Relaxed structures from a DFT study of an O vacancy in amorphous In-Ga-Zn oxide (In:Ga:Zn = 1:3:2)

They can include metastable forms and reference structures, such as a clean host or a free molecule. Learned potentials proposed many of the starting structures, and made any amorphous part.

A periodic cell (Ga36In12O95Zn24, charge +2), relaxed in r2SCAN:
167
Lattice="12.8947 0 0 0 12.8947 0 0 0 12.8947" pbc="T T T"
Ga 10.608 4.619 0.135
O 6.63 10.039 0.063
Ga 12.858 10.82 0.069
O 9.57 3.111 0.165
O 6.232 6.979 0.428
O 10.419 8.367 0.387
O 3.218 7.488 0.596
O 6.397 12.709 0.578
Ga 0.648 5.076 0.739
O 7.047 2.962 0.816
Zn 3.538 3.291 0.752
O 12.188 3.847 0.842
O 9.29 11.477 0.856
In 5.051 8.537 1.061
O 4.207 10.431 1.14
O 1.045 9.866 1.235
O 0.149 6.769 1.312
Zn 2.436 11.216 1.299
Ga 7.454 11.21 1.325
Ga 6.229 1.406 1.445
In 6.656 5.061 1.393
O 10.689 1.299 1.555
O 2.146 4.43 1.579
O 10.229 5.732 1.559
Ga 11.3 7.212 1.591
Zn 1.685 8.021 1.59
Ga 9.945 9.65 1.664
O 11.585 10.651 1.662
Ga 10.768 12.378 1.724
O 0.738 1.412 1.813
O 4.569 2.04 2.02
Zn 8.962 2.26 1.966
O 8.297 9.661 2.441
In 12.071 2.568 2.663
O 5.016 4.688 2.738
O 2.982 12.382 2.718
Zn 2.366 1.24 2.801
O 7.453 1.309 2.872
O 10.967 8.422 2.945
Zn 4.625 11.516 2.909
O 6.456 11.303 2.952
O 7.823 5.46 3.064
O 4.901 7.839 3.077
Ga 9.606 5.095 3.203
In 12.727 9.808 3.283
O 10.005 3.272 3.367
Ga 1.839 4.353 3.377
O 1.434 8.484 3.504
Ga 4.618 3.053 3.581
O 0.039 4.298 3.636
O 10.917 12.284 3.65
Ga 4.452 6.171 3.679
O 2.756 2.848 3.943
O 2.656 5.864 4.008
Ga 7.614 10.295 4.067
O 0.79 11.511 4.116
O 10.723 5.956 4.382
Ga 7.292 0.528 4.517
O 12.803 1.635 4.545
Zn 4.492 8.897 4.622
Ga 12.421 12.774 4.577
O 4.005 10.748 4.703
O 8.321 11.91 4.671
Ga 1.773 7.31 4.829
Zn 7.168 5.798 4.87
O 5.495 2.445 5.021
In 10.485 7.922 5.077
Ga 2.383 11.56 5.05
Ga 12.162 4.978 5.207
O 11.702 9.655 5.19
Zn 9.426 2.921 5.294
O 5.272 5.903 5.329
O 9.003 9.493 5.267
O 6.378 9.5 5.457
In 10.093 11.306 5.517
O 2.632 0.402 5.632
O 8.209 4.406 5.741
O 0.357 6.559 5.697
O 8.326 7.032 5.817
O 3.299 7.846 5.784
O 5.997 12.751 5.777
O 8.103 1.584 5.858
In 1.332 2.103 6.052
Zn 6.799 3.233 6.246
O 10.802 3.984 6.209
Zn 5.289 11.012 6.235
O 11.884 12.147 6.29
In 4.391 1.229 6.423
Ga 7.746 8.622 6.393
O 0.403 3.991 6.49
O 1.811 10.519 6.543
Zn 12.814 10.333 6.584
Zn 9.478 5.565 6.783
Ga 4.292 6.613 6.764
O 3.079 2.765 6.981
O 10.823 7.104 7.024
Zn 1.028 5.605 7.29
In 7.411 0.256 7.479
O 9.307 11.876 7.52
Ga 11.721 3.118 7.602
O 0.024 1.615 7.704
O 2.991 5.634 7.735
Zn 11.334 0.158 7.933
O 4.306 10.976 7.907
O 6.345 3.817 8.003
O 5.625 7.049 7.968
O 10.382 1.838 8.149
O 8.334 8.967 8.126
Ga 2.707 10.068 8.057
O 5.427 1.096 8.175
O 12.641 9.336 8.274
Ga 3.05 3.886 8.383
Ga 11.943 7.617 8.352
Zn 6.835 5.549 8.525
O 3.314 8.445 8.631
O 8.753 5.924 8.695
O 6.888 11.417 8.668
Ga 8.589 10.727 8.751
O 11.632 4.31 8.986
O 0.436 6.507 8.955
O 7.742 1.356 9.177
Ga 6.194 2.424 9.221
Zn 2.168 7.097 9.331
Ga 8.979 7.65 9.25
Ga 5.319 10.883 9.441
O 1.622 3.505 9.531
O 11.805 12.008 9.525
Zn 0.508 1.642 9.556
Ga 4.88 7.723 9.577
O 1.779 10.707 9.618
Ga 9.389 1.905 9.672
O 4.268 3.455 9.722
O 10.736 7.812 9.747
Ga 12.823 10.501 9.687
Zn 10.068 4.989 9.909
O 2.084 0.699 10.124
O 5.776 9.223 10.193
O 9.014 3.508 10.45
O 6.119 6.028 10.407
In 0.088 4.556 10.541
O 9.077 10.512 10.513
O 3.587 6.728 10.569
Zn 2.98 2.334 10.689
Ga 2.554 11.974 10.751
O 4.376 11.653 10.866
O 6.383 3.052 11.017
Ga 5.209 4.485 10.96
O 8.299 7.852 10.983
O 9.833 0.879 11.137
In 10.513 11.868 11.239
O 12.63 2.25 11.321
Zn 7.476 9.601 11.319
O 12.146 10.01 11.401
O 11.215 5.411 11.508
Zn 10.809 8.446 11.486
Ga 7.22 6.643 11.802
Ga 7.976 3.376 12.004
O 1.413 5.425 11.973
Ga 3.13 6.153 12.264
Zn 10.961 1.816 12.408
O 1.637 11.896 12.418
O 2.805 1.977 12.514
O 4.368 4.755 12.563
O 7.96 5.171 12.557
Zn 5.17 11.445 12.613
In 0.929 1.094 12.672
O 11.902 12.472 12.784

A periodic cell (Ga36In12O95Zn24, charge +2), relaxed in HSE06:
167
Lattice="12.8947 0 0 0 12.8947 0 0 0 12.8947" pbc="T T T"
O 9.602 3.112 0.143
Ga 10.663 4.595 0.127
O 6.622 10.029 0.069
Ga 12.826 10.812 0.075
O 6.223 6.972 0.443
O 10.419 8.368 0.395
O 3.218 7.501 0.587
O 6.399 12.699 0.593
Zn 3.548 3.287 0.744
Ga 0.664 5.084 0.715
O 7.1 2.953 0.831
O 12.224 3.843 0.85
O 9.259 11.445 0.938
In 5.043 8.53 1.069
O 4.201 10.421 1.131
O 1.038 9.888 1.22
O 0.143 6.771 1.285
Zn 2.436 11.229 1.266
Ga 7.43 11.187 1.344
Ga 6.254 1.403 1.445
In 6.693 5.066 1.41
O 10.257 5.713 1.542
O 10.687 1.28 1.57
O 2.146 4.427 1.562
Ga 11.3 7.21 1.585
Zn 1.666 8.038 1.556
Ga 9.925 9.63 1.692
O 11.57 10.628 1.703
Ga 10.743 12.355 1.742
O 0.719 1.394 1.841
O 4.616 2.07 1.996
Zn 8.969 2.261 1.96
O 8.275 9.598 2.466
In 12.067 2.56 2.666
O 5.055 4.701 2.741
O 2.986 12.392 2.685
Zn 2.307 1.21 2.899
O 7.456 1.301 2.883
Zn 4.607 11.493 2.908
O 10.965 8.398 2.952
O 6.443 11.272 2.959
O 7.859 5.468 3.06
O 4.891 7.845 3.076
Ga 9.637 5.096 3.189
In 12.722 9.804 3.294
O 10.015 3.274 3.362
Ga 1.842 4.343 3.357
O 1.407 8.469 3.484
Ga 4.634 3.057 3.56
O 0.049 4.267 3.648
Ga 4.459 6.173 3.673
O 10.916 12.287 3.668
O 2.78 2.856 3.915
O 2.664 5.853 3.979
Ga 7.613 10.277 4.068
O 0.795 11.502 4.129
O 10.734 5.949 4.386
Ga 7.307 0.517 4.52
O 12.844 1.609 4.55
Zn 4.501 8.895 4.633
Ga 12.421 12.759 4.585
O 3.992 10.745 4.713
O 8.321 11.894 4.658
Ga 1.777 7.294 4.794
Zn 7.188 5.809 4.862
O 5.473 2.478 5.031
In 10.486 7.919 5.07
Ga 2.379 11.562 5.075
Ga 12.166 4.962 5.208
O 11.702 9.648 5.186
Zn 9.417 2.935 5.291
O 5.284 5.925 5.32
O 9.018 9.496 5.278
O 6.389 9.501 5.47
In 10.084 11.311 5.519
O 2.636 0.416 5.618
O 8.204 4.412 5.747
O 0.379 6.532 5.675
O 8.34 7.045 5.814
O 3.294 7.823 5.761
O 5.997 12.766 5.769
O 8.102 1.581 5.855
In 1.31 2.085 6.101
O 10.804 3.976 6.214
Zn 5.293 11.026 6.228
Zn 6.797 3.239 6.253
O 11.87 12.14 6.293
In 4.388 1.254 6.408
Ga 7.765 8.631 6.396
O 0.392 3.979 6.506
Zn 12.803 10.324 6.589
O 1.798 10.548 6.565
Zn 9.479 5.574 6.784
Ga 4.293 6.609 6.755
O 3.053 2.756 7.001
O 10.844 7.105 7.008
Zn 1.049 5.605 7.26
In 7.401 0.264 7.471
O 9.277 11.872 7.504
Ga 11.713 3.121 7.617
O 0.02 1.624 7.743
O 2.993 5.629 7.732
Zn 11.355 0.164 7.94
O 4.307 10.999 7.906
O 6.355 3.826 8.015
O 5.605 7.046 7.975
O 5.435 1.123 8.143
O 8.332 8.969 8.133
Ga 2.707 10.11 8.067
O 10.391 1.835 8.174
O 12.656 9.322 8.282
Ga 3.043 3.884 8.394
Ga 11.927 7.626 8.351
Zn 6.83 5.558 8.547
O 3.31 8.475 8.595
O 8.754 5.938 8.702
Ga 8.569 10.734 8.744
O 6.879 11.438 8.669
O 0.441 6.516 8.949
O 11.627 4.318 8.991
O 7.737 1.358 9.16
Ga 6.2 2.428 9.216
Zn 2.177 7.134 9.303
Ga 8.967 7.658 9.271
Ga 5.31 10.914 9.442
O 11.791 11.965 9.512
Zn 0.519 1.67 9.605
O 1.611 3.549 9.552
Ga 4.863 7.765 9.554
O 1.781 10.721 9.629
Ga 9.376 1.894 9.677
O 4.268 3.457 9.72
Ga 12.835 10.483 9.696
O 10.73 7.81 9.751
Zn 10.058 4.972 9.919
O 2.143 0.711 10.032
O 5.767 9.25 10.175
O 9.002 3.497 10.448
O 6.106 6.015 10.418
In 0.121 4.737 10.45
O 9.064 10.524 10.502
O 3.579 6.8 10.565
Zn 2.992 2.323 10.683
Ga 2.547 12.011 10.746
O 4.366 11.664 10.872
O 6.386 3.036 11.023
Ga 5.22 4.467 10.963
O 8.268 7.847 10.988
O 9.799 0.854 11.131
In 10.507 11.864 11.198
Zn 7.468 9.604 11.32
O 12.626 2.123 11.368
O 12.177 9.975 11.398
O 11.239 5.414 11.501
Zn 10.846 8.436 11.498
Ga 7.194 6.639 11.809
Ga 7.986 3.376 12.011
O 1.414 5.474 11.955
Ga 3.142 6.18 12.243
Zn 10.95 1.758 12.411
O 1.604 11.936 12.4
O 2.812 1.971 12.506
O 4.337 4.758 12.529
O 7.932 5.165 12.558
Zn 5.172 11.445 12.616
In 0.951 1.116 12.722
O 11.814 12.402 12.794

A periodic cell (Ga36In12O95Zn24, charge +2), relaxed in r2SCAN:
167
Lattice="12.8947 0 0 0 12.8947 0 0 0 12.8947" pbc="T T T"
O 6.662 10.047 0.041
Ga 10.624 4.62 0.149
Ga 12.88 10.832 0.066
O 9.575 3.124 0.182
O 6.243 6.988 0.415
O 10.47 8.361 0.373
O 6.442 12.717 0.548
O 3.224 7.474 0.585
Zn 3.533 3.254 0.714
O 9.348 11.502 0.745
O 7.067 2.981 0.815
O 12.208 3.827 0.843
Ga 0.671 5.059 0.751
In 5.049 8.534 1.043
O 4.225 10.431 1.112
O 1.06 9.858 1.221
O 0.179 6.753 1.328
Zn 2.457 11.208 1.28
Ga 7.498 11.22 1.285
Ga 6.256 1.413 1.419
In 6.671 5.074 1.388
O 10.692 1.314 1.566
O 2.161 4.392 1.587
O 10.256 5.73 1.574
Ga 11.334 7.201 1.589
Zn 1.707 8.011 1.594
Ga 10.002 9.642 1.646
O 11.611 10.66 1.665
Ga 10.801 12.394 1.711
O 0.731 1.391 1.856
O 4.599 2.049 1.975
Zn 8.969 2.278 1.979
O 8.364 9.747 2.413
In 12.078 2.578 2.685
O 5.045 4.7 2.736
O 3.009 12.402 2.663
Zn 2.33 1.22 2.894
O 7.468 1.306 2.859
O 10.993 8.42 2.933
O 6.462 11.284 2.909
Zn 4.636 11.531 2.899
O 7.843 5.474 3.057
O 4.911 7.846 3.062
Ga 9.62 5.099 3.219
In 12.76 9.809 3.28
O 10.02 3.276 3.388
Ga 1.863 4.336 3.388
Ga 4.647 3.049 3.54
O 1.46 8.486 3.504
O 0.06 4.298 3.644
O 10.939 12.303 3.634
Ga 4.466 6.178 3.674
O 2.802 2.841 3.94
O 2.671 5.862 3.997
Ga 7.619 10.322 4.048
O 0.814 11.518 4.123
O 10.739 5.955 4.396
Ga 7.295 0.563 4.518
O 12.849 1.643 4.564
Zn 4.495 8.911 4.599
Ga 12.443 12.789 4.567
O 4.006 10.763 4.698
O 8.321 11.934 4.666
Ga 1.785 7.3 4.829
Zn 7.181 5.807 4.861
O 5.538 2.435 4.978
In 10.498 7.93 5.065
Ga 2.386 11.546 5.095
Ga 12.186 4.973 5.22
O 9.008 9.506 5.233
O 11.712 9.672 5.169
Zn 9.452 2.933 5.326
O 5.291 5.926 5.322
O 6.387 9.515 5.439
In 10.105 11.31 5.469
O 2.631 0.4 5.636
O 8.225 4.418 5.733
O 0.365 6.554 5.687
O 8.342 7.045 5.796
O 3.312 7.862 5.768
O 6.003 12.759 5.762
O 8.121 1.592 5.868
In 1.322 2.079 6.149
Zn 6.807 3.252 6.231
O 10.823 3.994 6.24
Zn 5.302 11.02 6.228
O 11.873 12.171 6.273
In 4.404 1.249 6.389
Ga 7.757 8.633 6.37
O 0.42 3.987 6.509
Zn 12.797 10.367 6.583
O 1.799 10.505 6.569
Zn 9.499 5.582 6.778
Ga 4.312 6.641 6.758
O 3.106 2.782 6.965
O 10.807 7.163 7.022
Zn 1.02 5.608 7.319
In 7.404 0.283 7.481
O 9.356 11.897 7.525
Ga 11.75 3.128 7.647
O 3.019 5.66 7.711
O 12.893 1.602 7.755
Zn 11.183 0.15 7.877
O 4.309 10.989 7.897
O 6.345 3.815 7.987
O 5.655 7.06 7.961
O 5.431 1.095 8.148
O 8.356 8.98 8.102
Ga 2.723 10.064 8.072
O 10.361 1.876 8.175
Ga 11.932 7.701 8.337
O 12.441 9.497 8.292
Ga 3.103 3.921 8.361
Zn 6.846 5.541 8.522
O 3.344 8.447 8.627
O 6.904 11.415 8.628
O 8.763 5.92 8.682
Ga 8.607 10.733 8.732
O 0.455 6.65 8.863
O 11.678 4.354 8.995
O 7.723 1.361 9.196
Ga 6.159 2.43 9.22
Ga 8.983 7.649 9.226
Zn 2.185 7.092 9.341
Ga 5.335 10.887 9.422
O 1.679 3.621 9.501
Zn 0.216 1.144 9.636
Ga 4.898 7.719 9.572
O 1.773 10.688 9.628
O 11.914 12.234 9.606
Ga 9.363 1.926 9.695
O 4.297 3.412 9.708
Ga 12.808 10.612 9.695
O 10.735 7.77 9.756
Zn 10.111 5.022 9.91
O 2.028 0.651 10.062
O 5.794 9.231 10.174
O 6.118 6.014 10.401
O 9.046 3.539 10.464
O 9.101 10.522 10.49
Zn 2.805 2.358 10.588
In 0.092 4.378 10.605
O 3.598 6.734 10.571
Ga 2.576 11.975 10.744
O 4.396 11.658 10.852
O 6.41 3.062 11.016
Ga 5.202 4.463 10.958
O 8.298 7.853 10.96
O 9.821 0.894 11.159
O 12.615 2.193 11.316
Zn 7.488 9.6 11.294
In 10.462 11.878 11.343
O 12.093 10.092 11.389
O 11.258 5.375 11.524
Zn 10.816 8.458 11.465
Ga 7.223 6.641 11.785
Ga 7.991 3.401 12.006
O 1.418 5.388 11.978
Ga 3.127 6.132 12.255
Zn 10.951 1.83 12.435
O 2.763 1.996 12.436
O 1.65 11.891 12.407
O 4.373 4.745 12.561
O 7.986 5.194 12.561
Zn 5.201 11.449 12.6
In 0.932 1.085 12.722
O 11.941 12.503 12.819

A periodic cell (Ga36In12O95Zn24, charge +2), relaxed in HSE06:
167
Lattice="12.8947 0 0 0 12.8947 0 0 0 12.8947" pbc="T T T"
O 6.663 10.049 0.046
Ga 12.857 10.844 0.074
O 9.587 3.122 0.17
Ga 10.644 4.606 0.156
O 6.231 6.982 0.428
O 10.462 8.389 0.373
O 3.21 7.474 0.572
O 6.435 12.713 0.574
Zn 3.532 3.257 0.711
Ga 0.669 5.072 0.744
O 7.096 2.979 0.83
O 12.219 3.828 0.856
O 9.314 11.48 0.857
In 5.027 8.514 1.05
O 4.227 10.413 1.109
O 1.051 9.875 1.207
O 0.158 6.762 1.298
Zn 2.462 11.209 1.263
Ga 7.473 11.204 1.317
Ga 6.269 1.416 1.426
In 6.695 5.079 1.405
O 10.692 1.306 1.579
O 2.149 4.395 1.58
O 10.265 5.733 1.562
Ga 11.319 7.22 1.573
Zn 1.681 8.021 1.564
Ga 9.974 9.654 1.663
O 11.607 10.665 1.679
Ga 10.772 12.386 1.734
O 0.717 1.385 1.849
O 4.625 2.071 1.964
Zn 8.971 2.283 1.981
O 8.332 9.676 2.44
O 3.011 12.405 2.645
In 12.08 2.572 2.681
O 5.069 4.706 2.742
Zn 2.293 1.199 2.929
O 7.467 1.306 2.874
O 10.992 8.423 2.929
O 6.46 11.277 2.932
Zn 4.626 11.509 2.9
O 7.865 5.483 3.054
O 4.892 7.844 3.062
Ga 9.639 5.109 3.21
In 12.757 9.81 3.277
O 10.028 3.286 3.381
Ga 1.862 4.327 3.378
Ga 4.651 3.051 3.532
O 1.432 8.471 3.486
O 10.94 12.305 3.65
O 0.063 4.273 3.652
Ga 4.465 6.174 3.674
O 2.809 2.842 3.916
O 2.673 5.852 3.979
Ga 7.623 10.302 4.053
O 0.82 11.508 4.131
O 10.744 5.96 4.397
Ga 7.315 0.544 4.522
O 12.889 1.617 4.55
Zn 4.503 8.9 4.615
Ga 12.447 12.775 4.571
O 4 10.754 4.705
O 8.331 11.915 4.66
Ga 1.783 7.288 4.802
Zn 7.19 5.82 4.856
O 5.511 2.463 4.995
In 10.509 7.935 5.058
Ga 2.39 11.549 5.106
Ga 12.187 4.966 5.216
O 11.719 9.672 5.157
Zn 9.444 2.95 5.322
O 5.294 5.942 5.318
O 9.027 9.507 5.251
O 6.403 9.514 5.45
In 10.105 11.309 5.471
O 2.641 0.405 5.634
O 8.219 4.425 5.733
O 0.376 6.532 5.664
O 8.343 7.056 5.798
O 3.303 7.84 5.753
O 6.011 12.77 5.761
O 8.122 1.587 5.867
In 1.314 2.07 6.16
Zn 6.808 3.253 6.236
O 10.824 4.002 6.242
Zn 5.31 11.03 6.217
O 11.864 12.164 6.269
In 4.404 1.264 6.381
Ga 7.778 8.641 6.379
O 0.412 3.976 6.513
Zn 12.799 10.362 6.577
O 1.8 10.528 6.584
Zn 9.495 5.6 6.773
Ga 4.302 6.628 6.756
O 3.085 2.763 6.98
O 10.815 7.18 7.009
Zn 1.019 5.612 7.305
In 7.397 0.29 7.481
O 9.348 11.897 7.523
Ga 11.75 3.136 7.647
O 3.013 5.641 7.705
O 12.886 1.602 7.751
Zn 11.186 0.16 7.865
O 4.324 10.989 7.897
O 6.37 3.818 8
O 5.628 7.047 7.974
O 5.441 1.115 8.126
O 8.351 8.985 8.116
Ga 2.734 10.083 8.072
O 10.369 1.882 8.183
Ga 11.92 7.712 8.338
O 12.446 9.499 8.292
Ga 3.093 3.911 8.367
Zn 6.843 5.548 8.544
O 3.333 8.458 8.604
O 6.909 11.436 8.647
O 8.768 5.933 8.689
Ga 8.601 10.741 8.733
O 0.452 6.674 8.831
O 11.692 4.337 9.012
O 7.724 1.363 9.186
Ga 6.167 2.434 9.217
Ga 8.976 7.655 9.244
Zn 2.173 7.113 9.335
Ga 5.338 10.901 9.425
O 1.684 3.607 9.521
Zn 0.254 1.152 9.625
Ga 4.875 7.745 9.558
O 1.792 10.688 9.636
O 11.944 12.225 9.582
Ga 9.356 1.933 9.688
O 4.304 3.411 9.7
Ga 12.836 10.603 9.687
O 10.728 7.786 9.761
Zn 10.118 5.007 9.912
O 2.058 0.643 10.039
O 5.787 9.242 10.164
O 6.105 6.001 10.415
O 9.034 3.537 10.463
O 9.119 10.541 10.488
Zn 2.833 2.341 10.586
In 0.094 4.345 10.62
O 3.583 6.781 10.572
Ga 2.581 11.979 10.753
O 4.396 11.659 10.858
O 6.41 3.048 11.024
Ga 5.208 4.447 10.96
O 8.27 7.851 10.963
O 9.829 0.886 11.134
O 12.629 2.17 11.33
Zn 7.491 9.606 11.301
In 10.516 11.896 11.255
O 12.117 10.1 11.377
O 11.273 5.341 11.525
Zn 10.834 8.492 11.466
Ga 7.199 6.64 11.792
Ga 7.992 3.405 12.011
O 1.408 5.391 11.97
Ga 3.118 6.139 12.236
Zn 10.942 1.797 12.441
O 2.763 1.993 12.435
O 1.63 11.915 12.403
O 4.341 4.743 12.531
O 7.96 5.192 12.567
Zn 5.211 11.446 12.606
In 0.944 1.099 12.733
O 11.894 12.486 12.802

A periodic cell (Ga36In12O95Zn24, charge +2), relaxed in r2SCAN:
167
Lattice="12.8947 0 0 0 12.8947 0 0 0 12.8947" pbc="T T T"
O 11.561 0.199 0.161
O 6.637 10.053 0.16
O 9.357 10.678 0.209
O 9.605 2.915 0.266
Ga 10.628 4.455 0.259
O 11.165 8.403 0.328
O 6.185 6.926 0.391
O 3.239 7.361 0.631
O 6.333 12.698 0.585
O 7.007 2.921 0.746
Zn 3.417 3.149 0.715
O 12.197 3.687 0.907
Ga 0.685 4.901 0.935
In 5.055 8.537 1.002
O 4.143 10.413 1.077
Zn 2.327 11.224 1.145
In 6.599 5.009 1.322
O 0.92 9.72 1.25
Ga 7.683 11.445 1.341
Ga 6.13 1.402 1.419
O 8.952 0.029 1.647
O 10.271 5.721 1.555
O 0.31 6.591 1.598
Ga 10.081 9.62 1.639
O 2.228 4.352 1.708
Ga 11.479 7.106 1.684
Zn 1.805 7.914 1.723
Ga 10.746 12.572 1.767
O 0.82 1.512 1.92
O 4.471 2.033 1.984
Zn 8.789 2.001 2.019
O 11.308 10.889 2.218
O 8.403 9.874 2.433
O 2.965 12.33 2.618
O 5.02 4.668 2.714
In 12.134 2.532 2.849
Zn 4.666 11.526 2.791
O 11.074 8.373 2.929
Zn 2.388 1.179 2.97
O 7.098 1.54 3.013
O 7.803 5.444 2.992
O 4.748 7.895 3.023
O 6.552 11.575 3.128
O 9.987 3.166 3.205
Ga 9.563 5.008 3.182
O 11.232 0.604 3.282
In 12.863 9.9 3.255
Ga 1.873 4.297 3.505
Ga 4.666 3.027 3.579
O 0.044 4.336 3.631
Ga 4.4 6.182 3.566
O 1.68 8.617 3.614
O 2.827 2.832 4.048
O 2.607 5.897 4.019
Ga 7.675 10.254 4.088
Zn 3.726 8.971 4.249
O 0.787 11.627 4.183
Ga 7.264 0.285 4.331
O 10.566 5.815 4.48
Ga 12.461 0.074 4.573
O 0.178 1.76 4.707
O 3.986 10.793 4.659
Zn 7.16 5.694 4.81
O 8.525 11.808 4.761
Ga 1.668 7.251 4.917
In 10.906 7.815 5.039
O 5.454 2.495 5.102
Ga 2.4 11.632 5.139
Zn 9.568 2.829 5.199
O 5.253 5.873 5.177
O 9.122 9.132 5.241
O 11.839 9.702 5.172
Ga 12.242 4.983 5.255
O 12.885 6.802 5.351
O 6.568 9.564 5.477
O 8.198 1.497 5.634
O 8.354 4.321 5.618
O 2.693 0.455 5.674
In 10.134 10.944 5.693
O 3.191 7.865 5.815
O 6.081 12.731 5.839
Zn 6.936 3.154 6.146
O 11.762 12.213 6.138
In 1.455 2.27 6.219
O 10.979 3.831 6.192
Zn 5.327 10.895 6.151
O 7.775 6.728 6.332
In 4.466 1.199 6.446
O 0.741 4.321 6.386
Ga 7.772 8.507 6.431
Ga 4.405 6.691 6.565
Zn 12.884 10.439 6.615
O 1.857 10.548 6.612
Zn 9.434 5.616 6.717
O 10.688 7.155 7.037
O 3.247 2.789 7.065
In 7.766 0.161 7.197
O 9.428 11.717 7.578
O 0.047 1.718 7.727
Ga 11.622 3.003 7.709
Zn 11.184 0.055 7.848
O 4.298 11.108 7.808
O 6.281 3.809 7.862
O 3.443 5.776 7.901
O 5.589 7.225 7.914
Zn 0.723 5.239 8.028
O 10.289 1.757 8.118
Zn 6.833 5.655 8.201
O 8.328 8.937 8.163
Ga 2.792 10.104 8.151
Ga 3.269 4.031 8.347
O 12.259 9.616 8.282
Ga 11.799 7.787 8.351
O 5.099 0.946 8.472
O 6.898 11.565 8.54
O 7.647 1.448 8.806
O 8.717 5.877 8.824
O 0.41 6.885 8.838
Ga 8.47 10.671 8.817
O 3.124 8.498 8.922
O 11.774 4.322 9.008
Ga 6.096 2.443 9.118
Ga 5.214 12.083 9.088
Ga 4.277 7.019 9.236
O 1.672 3.882 9.325
Ga 8.915 7.647 9.38
Zn 0.305 1.026 9.54
O 11.996 12.341 9.488
Ga 9.232 1.764 9.61
O 1.759 10.759 9.641
O 4.3 3.348 9.743
Ga 12.788 10.693 9.695
O 2.168 0.661 9.798
O 10.684 7.666 9.84
Zn 10.083 4.92 9.854
Zn 1.684 7.734 10.069
O 5.879 5.923 10.304
Zn 2.791 2.32 10.471
O 9.125 10.513 10.45
O 9.25 3.325 10.565
O 3.214 6.578 10.644
Ga 2.582 12.059 10.749
In 0.148 4.128 10.759
O 4.45 11.776 10.765
O 6.496 2.975 10.914
O 9.609 0.648 10.998
Ga 5.229 4.327 11.017
O 7.985 7.919 10.962
O 12.568 2.104 11.182
Zn 11.646 7.201 11.428
O 12.148 10.533 11.424
O 0.488 8.041 11.548
In 10.447 11.745 11.533
O 11.233 5.27 11.589
Ga 7.011 6.579 11.671
Zn 8.125 9.636 11.887
Ga 8.012 3.303 12.009
Zn 10.795 1.77 12.051
O 1.333 5.192 12.132
O 2.414 2.241 12.301
Ga 3.05 5.98 12.345
O 7.879 5.125 12.426
O 1.789 12.112 12.397
Zn 5.235 11.377 12.535
O 4.381 4.632 12.602
Ga 12.791 9.363 12.656
In 0.775 1.047 12.817
